Relaxed structures from a DFT study of Pt on Si's site in SiC (P63mc)

They can include metastable forms and reference structures, such as a clean host or a free molecule. Learned potentials proposed many of the starting structures, and made any amorphous part.

A periodic cell (C48PtSi47, atomic moments summing to 1.2 μB), relaxed in r2SCAN:
96
Lattice="0 0 10.0772 9.2335 5.3309 0 0 10.6619 0" pbc="T T T"
Si 1.555 2.698 0.001
Si 3.079 5.333 0
Si 6.121 5.33 0.003
Si 1.564 7.966 0.003
Si 7.68 8.032 0.003
Si 3.114 10.66 0.001
Si 6.157 10.662 0
Si 7.676 13.298 0.003
C 1.54 2.673 1.889
C 4.615 2.664 1.885
C 0 5.333 1.885
C 3.077 5.33 1.888
C 6.147 5.33 1.89
C 1.545 7.99 1.89
C 4.618 7.996 1.885
C 7.691 8.005 1.89
C 3.084 10.66 1.889
C 6.155 10.662 1.888
C 7.689 13.321 1.89
C 9.23 5.329 2.007
Si 3.076 1.777 2.516
Si 1.538 4.449 2.519
Si 4.609 4.439 2.519
Si 7.667 4.427 2.529
Si 3.083 7.102 2.52
Si 6.153 7.108 2.516
Si 9.231 7.136 2.528
Si 1.562 9.758 2.528
Si 4.621 9.77 2.519
Si 7.692 9.781 2.52
Si 6.149 12.434 2.519
Si 9.232 12.438 2.516
C 3.075 1.776 4.411
C 1.537 4.447 4.411
C 4.613 4.439 4.41
C 7.69 4.44 4.429
C 0 7.108 4.411
C 3.083 7.104 4.411
C 6.155 7.108 4.411
C 9.232 7.112 4.429
C 1.541 9.771 4.428
C 4.619 9.771 4.411
C 7.694 9.78 4.411
C 6.151 12.438 4.41
Si 1.542 2.673 5.035
Si 4.615 2.664 5.038
Si 0 5.333 5.038
Si 3.078 5.33 5.036
Si 6.147 5.331 5.035
Si 1.544 7.989 5.035
Si 4.618 7.996 5.038
Si 7.69 8.005 5.035
Si 3.086 10.661 5.035
Si 6.155 10.663 5.036
Si 7.691 13.32 5.035
Si 0 0 5.052
C 1.542 2.678 6.917
C 4.618 2.666 6.924
C 0.001 5.331 6.925
C 3.079 5.331 6.919
C 6.145 5.329 6.918
C 1.549 7.988 6.918
C 4.617 7.997 6.924
C 7.691 8.009 6.918
C 3.09 10.659 6.917
C 6.156 10.663 6.92
C 7.688 13.319 6.918
C 0.001 0.001 6.965
Si 1.571 0.907 7.542
Si 7.666 6.239 7.542
Si 0.004 8.85 7.542
Si 0.001 3.556 7.556
Si 3.084 3.56 7.558
Si 6.157 3.555 7.555
Si 1.544 6.212 7.558
Si 4.61 6.221 7.558
Si 3.08 8.885 7.556
Si 6.151 8.893 7.558
Si 7.694 11.544 7.558
Si 4.625 11.552 7.558
C 1.706 0.985 9.411
C 6.159 3.556 9.45
C 7.525 6.322 9.413
C 0.004 8.688 9.414
C 0.002 3.556 9.451
C 3.096 3.574 9.451
C 1.549 6.195 9.45
C 4.591 6.227 9.451
C 3.081 8.886 9.451
C 6.139 8.906 9.45
C 7.688 11.525 9.451
C 4.644 11.556 9.45
Si 4.619 2.667 10.072
Si 0.001 5.33 10.072
Pt 9.226 5.328 10.055
Si 4.616 7.997 10.072

A periodic cell (C48PtSi47, charge +2), relaxed in r2SCAN:
96
Lattice="0 0 10.0772 9.2335 5.3309 0 0 10.6619 0" pbc="T T T"
Si 1.537 2.716 0.015
Si 3.081 5.331 -0.001
Si 6.111 5.307 0.013
Si 1.593 7.969 0.014
Si 7.697 8.056 0.013
Si 3.123 10.632 0.015
Si 6.159 10.664 -0.001
Si 7.653 13.301 0.013
C 1.542 2.672 1.887
C 4.615 2.664 1.881
C 0.001 5.333 1.879
C 3.079 5.33 1.879
C 6.147 5.331 1.886
C 1.545 7.99 1.887
C 4.62 7.996 1.879
C 7.691 8.004 1.887
C 3.086 10.661 1.887
C 6.156 10.663 1.879
C 7.691 13.32 1.887
C 0 0 1.98
Si 3.081 1.779 2.518
Si 4.605 4.437 2.52
Si 7.646 4.415 2.533
Si 1.54 4.454 2.52
Si 0 7.103 2.518
Si 3.088 7.099 2.52
Si 6.151 7.11 2.518
Si 9.232 7.161 2.533
Si 1.584 9.747 2.532
Si 4.628 9.768 2.52
Si 7.693 9.787 2.52
Si 6.145 12.431 2.52
C 0 1.78 4.418
C 3.077 1.776 4.407
C 1.539 4.446 4.408
C 4.613 4.439 4.407
C 7.691 4.441 4.416
C 0 7.108 4.406
C 3.082 7.105 4.407
C 6.155 7.108 4.406
C 1.541 9.772 4.417
C 4.621 9.771 4.407
C 7.694 9.779 4.407
C 6.152 12.437 4.407
Si 0 0 5.02
Si 1.547 2.673 5.024
Si 4.617 2.665 5.031
Si 0.001 5.332 5.03
Si 3.079 5.33 5.032
Si 6.144 5.333 5.024
Si 1.544 7.986 5.023
Si 4.618 7.996 5.03
Si 7.688 8.006 5.023
Si 3.089 10.664 5.024
Si 6.156 10.662 5.032
Si 7.692 13.316 5.024
C 1.539 2.673 6.914
C 4.616 2.664 6.918
C 0.001 5.333 6.917
C 3.078 5.33 6.918
C 6.148 5.327 6.913
C 9.232 5.33 6.926
C 1.548 7.992 6.912
C 4.619 7.995 6.917
C 7.695 8.006 6.912
C 3.084 10.657 6.914
C 6.156 10.663 6.918
C 7.688 13.323 6.914
Si 0.001 3.562 7.541
Si 3.083 3.557 7.541
Si 6.152 3.551 7.542
Si 1.541 6.215 7.541
Si 4.612 6.221 7.542
Si 7.676 6.233 7.497
Si 0.003 8.862 7.498
Si 3.086 8.881 7.541
Si 6.153 8.889 7.541
Si 7.695 11.545 7.542
Si 1.556 11.559 7.499
Si 4.622 11.552 7.541
C 0.003 3.565 9.439
C 3.081 3.552 9.438
C 1.542 6.214 9.437
C 4.609 6.223 9.439
C 7.601 6.28 9.41
C 0.007 8.777 9.412
C 3.09 8.881 9.439
C 6.152 8.892 9.437
C 7.695 11.542 9.439
C 1.613 11.591 9.417
C 4.617 11.552 9.438
C 6.152 14.213 9.441
Si 4.612 2.662 10.076
Si 0.001 5.34 10.074
Pt 9.218 5.325 10.068
Si 4.627 7.991 10.073

A periodic cell (C48PtSi47, charge -2, atomic moments summing to 1.3 μB), relaxed in r2SCAN:
96
Lattice="0 0 10.0772 9.2335 5.3309 0 0 10.6619 0" pbc="T T T"
Pt 9.231 5.33 0.061
C 1.544 2.677 1.889
C 4.615 2.665 1.883
C 0.002 5.332 1.884
C 3.077 5.336 1.888
C 6.148 5.331 1.889
C 1.541 7.998 1.889
C 4.619 7.998 1.884
C 7.698 7.998 1.887
C 3.089 10.662 1.889
C 6.158 10.659 1.888
C 7.691 13.319 1.89
C 0.011 0.006 2.134
Si 0.008 1.781 2.533
Si 3.072 1.775 2.511
Si 1.541 4.444 2.511
Si 4.614 4.444 2.512
Si 7.697 4.444 2.51
Si 3.078 7.11 2.511
Si 6.159 7.104 2.511
Si 1.546 9.779 2.534
Si 4.617 9.775 2.512
Si 7.694 9.772 2.51
Si 6.154 12.437 2.512
Si 9.231 12.443 2.513
C 3.071 1.773 4.41
C 1.536 4.45 4.407
C 4.604 4.436 4.406
C 7.67 4.429 4.431
C 3.083 7.104 4.408
C 6.157 7.104 4.41
C 9.231 7.129 4.438
C 1.557 9.761 4.439
C 4.624 9.768 4.408
C 7.694 9.779 4.407
C 6.144 12.434 4.406
C 9.231 12.443 4.413
Si 1.534 2.673 5.04
Si 4.608 2.66 5.037
Si 3.075 5.33 5.035
Si 6.147 5.32 5.037
Si 9.23 5.328 5.034
Si 1.547 7.995 5.042
Si 4.621 7.993 5.037
Si 7.696 8.003 5.04
Si 3.084 10.654 5.041
Si 6.156 10.661 5.035
Si 9.232 10.667 5.037
Si 7.682 13.327 5.037
C 0.002 0.002 6.93
C 1.54 2.682 6.913
C 4.613 2.663 6.924
C 3.077 5.331 6.92
C 6.139 5.325 6.91
C 1.547 7.986 6.916
C 4.617 7.994 6.924
C 7.689 8.009 6.914
C 3.093 10.655 6.914
C 6.156 10.662 6.92
C 9.232 10.665 6.924
C 7.682 13.316 6.911
Si 7.675 6.224 7.548
Si 1.564 0.903 7.564
Si 0 3.552 7.557
Si 3.076 3.556 7.567
Si 6.155 3.553 7.554
Si 1.54 6.219 7.565
Si 4.614 6.218 7.568
Si 3.076 8.886 7.559
Si 6.155 8.886 7.564
Si 4.619 11.547 7.568
Si 7.693 11.549 7.569
Si 9.228 14.196 7.55
C 1.742 1.008 9.384
C 6.15 3.55 9.445
C 0.004 3.555 9.449
C 7.515 6.303 9.374
C 9.215 14.017 9.376
C 3.096 3.59 9.455
C 1.546 6.201 9.454
C 4.594 6.223 9.457
C 3.081 8.888 9.451
C 6.142 8.9 9.453
C 4.655 11.548 9.456
C 7.685 11.528 9.459
Si 1.558 2.669 10.067
Si 4.616 2.666 10.065
Si 3.079 5.34 10.075
Si 6.159 5.329 10.071
Si 1.533 7.996 10.068
Si 4.614 7.995 10.068
Si 7.692 7.992 10.066
Si 3.089 10.679 10.067
Si 6.163 10.657 10.075
Si 9.231 10.661 10.068
Si 7.694 13.33 10.072

A periodic cell (C48PtSi47, charge -4), relaxed in r2SCAN:
96
Lattice="0 0 10.0772 9.2335 5.3309 0 0 10.6619 0" pbc="T T T"
Pt 9.224 5.333 0.201
C 1.549 2.679 1.885
C 4.615 2.664 1.877
C 0.001 5.332 1.878
C 3.077 5.331 1.881
C 6.139 5.333 1.883
C 1.547 7.981 1.884
C 4.618 7.996 1.878
C 7.684 8.011 1.885
C 3.095 10.663 1.885
C 6.155 10.662 1.881
C 7.689 13.313 1.883
C 0.004 10.661 2.275
Si 3.068 1.771 2.503
Si 1.541 4.44 2.5
Si 4.615 4.444 2.5
Si 7.703 4.448 2.482
Si -0.001 7.116 2.502
Si 3.075 7.105 2.501
Si 6.162 7.103 2.503
Si 9.231 7.096 2.484
Si 1.53 9.776 2.489
Si 4.617 9.776 2.5
Si 7.69 9.772 2.5
Si 6.157 12.437 2.501
C 3.068 1.771 4.406
C 4.601 4.432 4.398
C 7.652 4.418 4.422
C 1.536 4.458 4.4
C 0 7.116 4.405
C 3.092 7.099 4.399
C 6.163 7.103 4.405
C 9.231 7.155 4.422
C 1.58 9.747 4.424
C 4.63 9.763 4.4
C 7.694 9.79 4.399
C 6.139 12.43 4.398
Si 0 0 4.977
Si 1.525 2.678 5.032
Si 4.606 2.659 5.032
Si 0 5.344 5.032
Si 3.078 5.33 5.03
Si 6.151 5.312 5.031
Si 1.557 8 5.033
Si 4.629 7.989 5.032
Si 7.708 8.01 5.032
Si 3.083 10.643 5.032
Si 6.156 10.662 5.03
Si 7.676 13.332 5.031
C 0.001 0.001 6.881
C 1.539 2.685 6.901
C 4.611 2.662 6.919
C 0 5.34 6.919
C 3.078 5.332 6.917
C 6.138 5.323 6.899
C 1.556 7.985 6.901
C 4.625 7.991 6.919
C 7.694 8.017 6.899
C 3.096 10.652 6.901
C 6.157 10.661 6.917
C 7.68 13.316 6.899
Si 1.55 0.894 7.549
Si 6.159 3.555 7.549
Si 7.688 6.224 7.545
Si 0.002 8.876 7.546
Si 0 3.553 7.551
Si 3.071 3.552 7.57
Si 1.541 6.227 7.571
Si 4.623 6.215 7.572
Si 3.079 8.885 7.551
Si 6.164 8.882 7.572
Si 4.614 11.545 7.57
Si 7.695 11.558 7.571
C 7.516 6.324 9.332
C 0.003 8.681 9.335
C 1.721 11.653 9.339
C 0.001 3.563 9.44
C 6.15 3.55 9.439
C 3.086 8.881 9.44
C 3.084 3.576 9.456
C 1.555 6.201 9.456
C 4.596 6.217 9.457
C 6.148 8.906 9.457
C 4.641 11.545 9.455
C 7.682 11.535 9.456
Si 1.524 2.625 10.061
Si 4.612 2.663 10.056
Si 0 5.334 10.057
Si 3.078 5.332 10.066
Si 6.201 5.338 10.06
Si 1.512 8.028 10.06
Si 4.619 7.995 10.058
Si 7.71 7.955 10.061
Si 3.039 10.67 10.06
Si 6.157 10.661 10.066
Si 7.725 13.364 10.059

A periodic cell (C48PtSi47, charge -3, atomic moments summing to 0.6 μB), relaxed in r2SCAN:
96
Lattice="0 0 10.0772 9.2335 5.3309 0 0 10.6619 0" pbc="T T T"
Pt 9.153 5.293 0.216
C 1.547 2.68 1.887
C 4.615 2.671 1.88
C 0.001 5.334 1.88
C 3.074 5.337 1.883
C 6.14 5.34 1.886
C 1.542 7.998 1.884
C 4.616 8.002 1.88
C 7.696 8.005 1.883
C 3.091 10.667 1.888
C 6.156 10.664 1.883
C 7.69 13.317 1.887
C 0.025 0.015 2.27
Si 0.009 1.786 2.532
Si 3.071 1.777 2.508
Si 1.54 4.444 2.504
Si 4.615 4.451 2.506
Si 7.707 4.455 2.478
Si 3.074 7.111 2.504
Si 6.158 7.108 2.505
Si 1.548 9.781 2.534
Si 4.617 9.781 2.504
Si 7.691 9.775 2.503
Si 6.156 12.442 2.505
Si 9.228 12.448 2.506
C 3.066 1.774 4.409
C 4.599 4.438 4.401
C 7.652 4.423 4.42
C 1.535 4.455 4.404
C 3.085 7.104 4.401
C 6.158 7.109 4.406
C 9.229 7.155 4.441
C 1.574 9.75 4.441
C 4.623 9.771 4.404
C 7.691 9.788 4.401
C 6.137 12.434 4.4
C 9.23 12.447 4.407
Si 1.528 2.679 5.043
Si 4.604 2.663 5.032
Si 3.075 5.333 5.031
Si 6.148 5.317 5.028
Si 9.227 5.33 4.991
Si 1.55 7.996 5.039
Si 4.622 7.995 5.032
Si 7.699 8.012 5.037
Si 3.08 10.651 5.043
Si 6.153 10.666 5.03
Si 9.231 10.674 5.033
Si 7.675 13.335 5.029
C 1.538 2.683 6.912
C 4.609 2.665 6.919
C 3.075 5.334 6.918
C 6.134 5.327 6.897
C 9.23 5.333 6.892
C 1.548 7.985 6.907
C 4.617 7.997 6.92
C 7.686 8.018 6.905
C 3.088 10.657 6.912
C 6.152 10.665 6.917
C 9.229 10.667 6.921
C 7.674 13.316 6.898
Si 6.153 3.558 7.548
Si 7.681 6.224 7.53
Si 9.224 14.207 7.532
Si 1.543 0.896 7.566
Si 3.071 3.556 7.567
Si 1.536 6.225 7.563
Si 4.618 6.22 7.566
Si 3.072 8.888 7.554
Si 6.156 8.887 7.563
Si 9.231 8.883 7.553
Si 4.61 11.549 7.567
Si 7.691 11.557 7.566
C 7.537 6.303 9.336
C 9.22 14.044 9.34
C 1.691 0.98 9.371
C 0.003 3.557 9.446
C 6.144 3.554 9.438
C 3.078 8.889 9.446
C 3.086 3.583 9.454
C 1.544 6.207 9.451
C 4.596 6.225 9.454
C 6.143 8.904 9.451
C 4.64 11.548 9.454
C 7.684 11.538 9.455
Si 1.544 2.641 10.061
Si 4.613 2.667 10.062
Si 3.078 5.34 10.07
Si 6.188 5.335 10.065
Si 1.517 8.014 10.058
Si 4.612 7.999 10.064
Si 7.697 7.977 10.058
Si 3.055 10.682 10.062
Si 6.158 10.665 10.07
Si 9.228 10.663 10.063
Si 7.706 13.359 10.065

A periodic cell (C48PtSi47, charge -1, atomic moments summing to 1.9 μB), relaxed in r2SCAN:
96
Lattice="0 0 10.0772 9.2335 5.3309 0 0 10.6619 0" pbc="T T T"
Pt 9.231 5.331 0.077
C 1.539 2.67 1.889
C 4.616 2.666 1.883
C -0.001 5.333 1.883
C 3.077 5.332 1.886
C 6.152 5.329 1.888
C 1.542 7.995 1.889
C 4.618 7.995 1.883
C 7.695 8 1.888
C 3.081 10.66 1.889
C 6.155 10.662 1.886
C 7.691 13.325 1.888
C 0 0 2.131
Si 3.074 1.775 2.514
Si 1.538 4.445 2.513
Si 4.613 4.442 2.514
Si 7.681 4.435 2.545
Si 3.078 7.106 2.513
Si 6.157 7.106 2.514
Si 9.232 7.121 2.544
Si 1.549 9.766 2.544
Si 4.618 9.772 2.513
Si 7.692 9.775 2.513
Si 6.153 12.437 2.514
Si 9.232 12.442 2.514
C 0 1.798 4.442
C 3.074 1.775 4.411
C 4.609 4.439 4.407
C 7.675 4.431 4.442
C 1.538 4.45 4.407
C 3.083 7.105 4.407
C 6.158 7.105 4.411
C 1.557 9.763 4.442
C 4.622 9.769 4.407
C 7.694 9.78 4.407
C 6.148 12.434 4.407
C 9.232 12.443 4.411
Si 0 0 5.036
Si 1.539 2.677 5.039
Si 4.614 2.664 5.036
Si 0 5.336 5.035
Si 3.078 5.332 5.034
Si 6.146 5.325 5.04
Si 1.547 7.992 5.039
Si 4.621 7.994 5.035
Si 7.695 8.006 5.039
Si 3.087 10.657 5.039
Si 6.156 10.661 5.034
Si 7.684 13.322 5.04
C 0.001 0.001 6.932
C 1.544 2.68 6.914
C 4.617 2.665 6.923
C 0 5.332 6.923
C 3.078 5.332 6.919
C 6.141 5.328 6.915
C 1.549 7.987 6.914
C 4.618 7.996 6.923
C 7.691 8.01 6.914
C 3.093 10.659 6.914
C 6.156 10.661 6.919
C 7.685 13.316 6.915
Si 1.559 0.9 7.54
Si 7.678 6.23 7.54
Si 0.001 8.864 7.54
Si 0.001 3.553 7.553
Si 3.082 3.559 7.56
Si 6.159 3.555 7.553
Si 1.541 6.218 7.559
Si 4.614 6.221 7.56
Si 3.078 8.886 7.553
Si 6.155 8.887 7.559
Si 7.694 11.546 7.56
Si 4.622 11.551 7.559
C 1.693 0.977 9.384
C 0.002 3.554 9.448
C 6.158 3.555 9.448
C 7.54 6.312 9.381
C 0.003 8.706 9.382
C 3.079 8.886 9.447
C 3.094 3.573 9.451
C 1.548 6.197 9.451
C 4.594 6.226 9.452
C 6.141 8.904 9.451
C 7.688 11.528 9.452
C 4.641 11.555 9.451
Si 1.55 2.677 10.072
Si 4.619 2.667 10.07
Si 0 5.328 10.069
Si 3.078 5.333 10.075
Si 6.142 5.335 10.071
Si 1.546 7.982 10.072
Si 4.614 7.999 10.069
Si 7.686 8.01 10.072
Si 3.094 10.665 10.073
Si 6.157 10.661 10.075
Si 7.692 13.313 10.071

A periodic cell (C48PtSi47, charge +1, atomic moments summing to 0.6 μB), relaxed in r2SCAN:
96
Lattice="0 0 10.0772 9.2335 5.3309 0 0 10.6619 0" pbc="T T T"
Si 1.562 2.718 0.015
Si 4.614 2.665 0.001
Si 3.079 5.342 0.005
Si 6.108 5.311 0.014
Si 1.571 7.976 0.015
Si 4.617 7.994 0.002
Si 7.693 8.035 0.015
Si 3.132 10.657 0.015
Si 6.163 10.657 0.005
Si 9.231 10.665 0.002
Si 7.653 13.293 0.014
C 1.545 2.678 1.894
C 4.615 2.665 1.887
C 0.001 5.334 1.888
C 3.078 5.336 1.889
C 6.148 5.329 1.893
C 1.542 7.998 1.893
C 4.62 7.997 1.887
C 7.697 8 1.893
C 3.091 10.663 1.894
C 6.159 10.661 1.889
C 7.689 13.322 1.894
C 0.004 0.003 1.995
Si 0.007 1.818 2.538
Si 3.08 1.78 2.523
Si 4.606 4.439 2.524
Si 7.662 4.424 2.534
Si 1.54 4.454 2.525
Si 3.084 7.106 2.524
Si 6.152 7.107 2.522
Si 1.577 9.761 2.538
Si 4.626 9.771 2.525
Si 7.694 9.781 2.524
Si 6.147 12.433 2.525
Si 9.231 12.438 2.522
C -0.001 1.781 4.429
C 3.076 1.778 4.413
C 1.537 4.449 4.414
C 4.61 4.44 4.413
C 7.69 4.44 4.429
C 3.078 7.108 4.414
C 6.153 7.108 4.413
C 1.54 9.774 4.428
C 4.619 9.771 4.414
C 7.693 9.776 4.414
C 6.149 12.436 4.413
C 9.231 12.439 4.413
Si 0 0.001 5.043
Si 1.545 2.675 5.034
Si 4.614 2.665 5.039
Si 3.076 5.332 5.038
Si 6.144 5.331 5.034
Si 1.54 7.99 5.035
Si 4.615 7.997 5.039
Si 7.688 8.003 5.035
Si 3.087 10.665 5.034
Si 6.155 10.661 5.038
Si 9.232 10.662 5.039
Si 7.688 13.318 5.034
C 1.541 2.679 6.919
C 4.614 2.665 6.926
C 3.076 5.333 6.923
C 6.142 5.326 6.918
C 1.541 7.992 6.923
C 4.613 7.997 6.926
C 7.691 8.003 6.923
C 3.088 10.659 6.919
C 6.155 10.661 6.923
C 9.231 10.661 6.926
C 7.683 13.319 6.919
C 0.003 0.003 6.955
Si 1.571 0.909 7.53
Si 7.667 6.227 7.52
Si 9.225 14.189 7.522
Si 0.001 3.556 7.555
Si 3.082 3.562 7.555
Si 6.15 3.551 7.553
Si 1.538 6.215 7.552
Si 4.608 6.223 7.554
Si 3.079 8.887 7.555
Si 6.15 8.888 7.552
Si 7.691 11.541 7.555
Si 4.624 11.552 7.555
C 1.701 0.986 9.421
C 6.149 3.55 9.45
C 3.092 3.579 9.449
C 1.537 6.214 9.447
C 4.6 6.228 9.45
C 7.559 6.266 9.418
C 6.149 8.887 9.447
C 4.642 11.551 9.449
C 9.202 14.074 9.418
C 0.006 3.555 9.453
C 3.08 8.89 9.453
C 7.691 11.531 9.45
Pt 0.019 0.011 10.049

A periodic cell (C48PtSi47, atomic moments summing to 1.2 μB), relaxed in r2SCAN:
96
Lattice="0 0 10.0772 9.2335 5.3309 0 0 10.6619 0" pbc="T T T"
Si 3.071 10.667 0.003
Si 7.692 13.319 0.001
C 1.676 2.776 1.836
C 7.558 8.055 1.794
C 9.189 15.837 1.84
C 0.003 5.332 1.887
C 6.149 5.325 1.886
C 3.091 5.357 1.885
C 1.534 7.987 1.885
C 4.596 8.008 1.883
C 3.065 10.671 1.893
C 6.138 10.664 1.881
C 4.633 13.33 1.884
C 7.683 13.301 1.887
Si 4.611 4.445 2.518
Si 1.558 4.48 2.527
Si 3.077 7.116 2.52
Si 6.125 7.097 2.516
Pt 9.226 7.111 2.501
Si 1.544 9.755 2.533
Si 4.605 9.775 2.518
Si 7.688 9.795 2.514
Si 3.101 12.449 2.53
Si 6.154 12.431 2.519
Si 9.225 12.435 2.519
Si 7.661 15.071 2.532
C 1.546 4.444 4.418
C 4.619 4.441 4.412
C 0.001 7.103 4.413
C 3.08 7.108 4.411
C 6.157 7.107 4.409
C 1.538 9.767 4.421
C 4.614 9.774 4.412
C 7.697 9.764 4.407
C 3.087 12.441 4.419
C 6.16 12.433 4.41
C 7.694 15.094 4.421
C 0.027 1.757 4.592
Si 0.004 5.325 5.037
Si 3.084 5.332 5.038
Si 6.159 5.328 5.038
Si 1.542 7.99 5.039
Si 4.616 7.997 5.034
Si 3.077 10.663 5.043
Si 6.156 10.658 5.032
Si 4.626 13.326 5.038
Si 7.697 13.319 5.041
Si 1.564 2.671 5.069
Si 7.691 7.992 5.057
Si 0.002 10.637 5.072
C 0.002 5.328 6.923
C 3.084 5.335 6.923
C 6.156 5.33 6.923
C 1.541 7.99 6.924
C 4.612 7.998 6.919
C 7.689 8 6.943
C 3.077 10.663 6.929
C 6.155 10.663 6.918
C 4.626 13.328 6.923
C 7.696 13.318 6.926
C 1.557 2.674 6.952
C 0.002 10.643 6.955
Si 6.144 8.891 7.549
Si 1.541 0.89 7.566
Si 0.007 3.556 7.557
Si 3.097 3.563 7.558
Si 1.543 6.216 7.555
Si 4.621 6.223 7.555
Si 7.693 6.213 7.555
Si 0.002 8.869 7.561
Si 3.075 8.886 7.557
Si 7.696 11.544 7.555
Si 4.618 11.552 7.555
Si 6.163 14.214 7.556
C 0.001 3.559 9.446
C 3.1 3.569 9.439
C 4.62 6.227 9.45
C 7.688 6.218 9.444
C 6.135 8.897 9.429
C 9.232 14.196 9.446
C 1.535 0.895 9.461
C 1.54 6.217 9.451
C 3.07 8.89 9.452
C 7.693 11.544 9.45
C 4.612 11.556 9.451
C 6.163 14.217 9.451
Si 7.68 8.004 10.028
Si 1.55 2.684 10.056
Si 4.621 2.67 10.074
Si 0 5.33 10.075
Si 3.083 5.338 10.075
Si 6.153 5.331 10.075
Si 1.537 7.992 10.075
Si 4.609 8.003 10.072
Si 6.148 10.663 10.069
Si 9.222 15.984 10.05

A periodic cell (C48PtSi47, charge +2), relaxed in r2SCAN:
96
Lattice="0 0 10.0772 9.2335 5.3309 0 0 10.6619 0" pbc="T T T"
C 1.614 2.708 1.85
C 7.593 8.059 1.841
C 0.004 10.549 1.843
C 4.616 2.667 1.883
C 0 5.339 1.886
C 3.08 5.329 1.883
C 6.149 5.327 1.89
C 1.539 7.988 1.881
C 4.604 8 1.883
C 3.086 10.657 1.885
C 6.147 10.668 1.881
C 7.693 13.315 1.884
Si 4.61 4.438 2.529
Si 1.536 4.491 2.542
Si 3.078 7.107 2.529
Si 6.109 7.087 2.539
Pt 9.217 7.102 2.493
Si 1.588 9.744 2.54
Si 4.623 9.768 2.525
Si 7.693 9.829 2.539
Si 3.12 12.41 2.542
Si 6.155 12.44 2.529
Si 9.232 12.446 2.525
Si 7.653 15.076 2.54
C 1.542 4.45 4.42
C 4.616 4.442 4.416
C 0 7.109 4.414
C 3.078 7.106 4.414
C 6.147 7.107 4.419
C 1.545 9.765 4.419
C 4.618 9.773 4.414
C 7.691 9.783 4.418
C 3.086 12.437 4.42
C 6.155 12.44 4.414
C 7.69 15.097 4.42
C 0 1.777 4.506
Si 0.001 5.339 5.048
Si 3.086 5.336 5.047
Si 6.15 5.327 5.048
Si 1.542 7.986 5.045
Si 4.608 8 5.046
Si 3.085 10.658 5.048
Si 6.148 10.669 5.045
Si 4.625 13.331 5.047
Si 7.694 13.317 5.046
Si 1.581 2.689 5.054
Si 7.654 8.022 5.053
Si 0.002 10.613 5.053
C 1.54 2.665 6.933
C 0 5.336 6.927
C 3.079 5.334 6.929
C 6.153 5.329 6.928
C 1.542 7.994 6.928
C 4.615 7.995 6.928
C 7.695 7.998 6.932
C 0.002 10.66 6.933
C 3.083 10.658 6.927
C 6.155 10.665 6.928
C 4.62 13.327 6.929
C 7.692 13.325 6.929
Si 0.002 3.565 7.544
Si 7.687 6.214 7.545
Si 0.002 8.871 7.548
Si 6.146 8.892 7.548
Si 1.55 11.545 7.544
Si 3.09 3.561 7.551
Si 1.541 6.22 7.559
Si 4.617 6.22 7.56
Si 3.079 8.883 7.559
Si 4.619 11.551 7.559
Si 7.694 11.551 7.559
Si 6.157 14.214 7.56
C 0.001 3.561 9.442
C 7.691 6.216 9.443
C 0 8.872 9.446
C 6.144 8.891 9.446
C 1.546 11.546 9.442
C 3.087 3.559 9.45
C 6.157 3.554 9.455
C 1.54 6.219 9.453
C 4.619 6.22 9.455
C 3.078 8.886 9.453
C 7.696 11.549 9.453
C 4.617 11.551 9.453
Si 1.539 2.664 10.013
Si 7.69 8 10.011
Si 0.001 10.656 10.011
Si 0.001 5.338 10.071
Si 3.077 5.336 10.071
Si 6.15 5.327 10.073
Si 1.545 7.993 10.069
Si 4.611 7.994 10.072
Si 3.085 10.658 10.071
Si 6.155 10.668 10.069
Si 4.62 13.323 10.071
Si 7.69 13.323 10.072

A periodic cell (C48PtSi47, charge -2, atomic moments summing to 1.2 μB), relaxed in r2SCAN:
96
Lattice="0 0 10.0772 9.2335 5.3309 0 0 10.6619 0" pbc="T T T"
Si 1.535 2.664 0.019
Si 4.619 2.671 0.008
Si 3.084 5.329 0.008
Si 6.162 5.334 0.002
Si 1.531 7.989 0.001
Si 4.613 8.005 0.001
Si 9.232 10.65 0.005
Si 3.066 10.667 0.005
Si 6.145 10.658 0
Si 7.701 13.32 0.001
C 1.703 2.76 1.843
C 7.506 8.079 1.785
C 9.212 15.792 1.79
C 6.151 5.328 1.887
C 3.091 5.352 1.89
C 1.54 7.969 1.887
C 4.583 8.005 1.886
C 3.068 10.666 1.89
C 6.132 10.676 1.887
C 9.232 10.651 1.89
C 4.641 13.327 1.891
C 7.685 13.293 1.887
Si 3.082 1.79 2.526
Si 1.553 4.439 2.525
Si 4.616 4.442 2.512
Si 3.073 7.11 2.511
Si 6.143 7.115 2.503
Pt 9.207 7.098 2.524
Si 1.519 9.767 2.509
Si 4.602 9.775 2.51
Si 7.679 9.759 2.507
Si 6.154 12.433 2.511
Si 9.228 12.426 2.511
Si 7.695 15.088 2.505
C 3.086 1.783 4.423
C 1.549 4.446 4.422
C 4.621 4.444 4.411
C 0.003 7.102 4.411
C 3.082 7.11 4.409
C 6.161 7.114 4.408
C 1.537 9.771 4.411
C 4.614 9.778 4.41
C 7.691 9.772 4.409
C 6.16 12.442 4.409
C 7.703 15.107 4.409
C 0.032 1.793 4.653
Si 0.002 5.32 5.031
Si 3.082 5.333 5.035
Si 6.168 5.338 5.026
Si 1.542 7.997 5.028
Si 4.622 7.999 5.027
Si 3.071 10.668 5.032
Si 6.158 10.665 5.027
Si 4.621 13.329 5.035
Si 7.7 13.331 5.028
Si 0.012 0.019 5.061
Si 1.546 2.668 5.079
Si 7.718 7.995 5.058
C 4.628 2.671 6.924
C 0 5.328 6.923
C 3.087 5.336 6.923
C 6.157 5.332 6.917
C 1.543 7.987 6.916
C 4.611 7.999 6.915
C 3.077 10.663 6.923
C 6.151 10.669 6.915
C 7.696 13.321 6.917
C 1.57 2.683 6.97
C 7.675 8.01 6.953
C 0.003 10.639 6.956
Si 1.541 0.893 7.57
Si 0.005 3.55 7.569
Si 3.097 3.564 7.575
Si 1.542 6.213 7.556
Si 4.622 6.225 7.556
Si 7.697 6.22 7.559
Si 0.004 8.867 7.559
Si 3.074 8.886 7.555
Si 6.141 8.896 7.556
Si 7.694 11.546 7.554
Si 4.615 11.556 7.556
Si 6.165 14.218 7.556
C 3.1 3.566 9.448
C 7.687 6.215 9.437
C 0.002 8.855 9.425
C 3.068 8.886 9.449
C 6.13 8.901 9.422
C 7.691 11.541 9.449
C 1.542 6.21 9.45
C 4.622 6.226 9.45
C 9.23 8.886 9.453
C 1.538 11.547 9.454
C 4.611 11.557 9.45
C 6.165 14.216 9.451
Si 7.68 7.992 10.068
Si 9.223 15.983 10.071
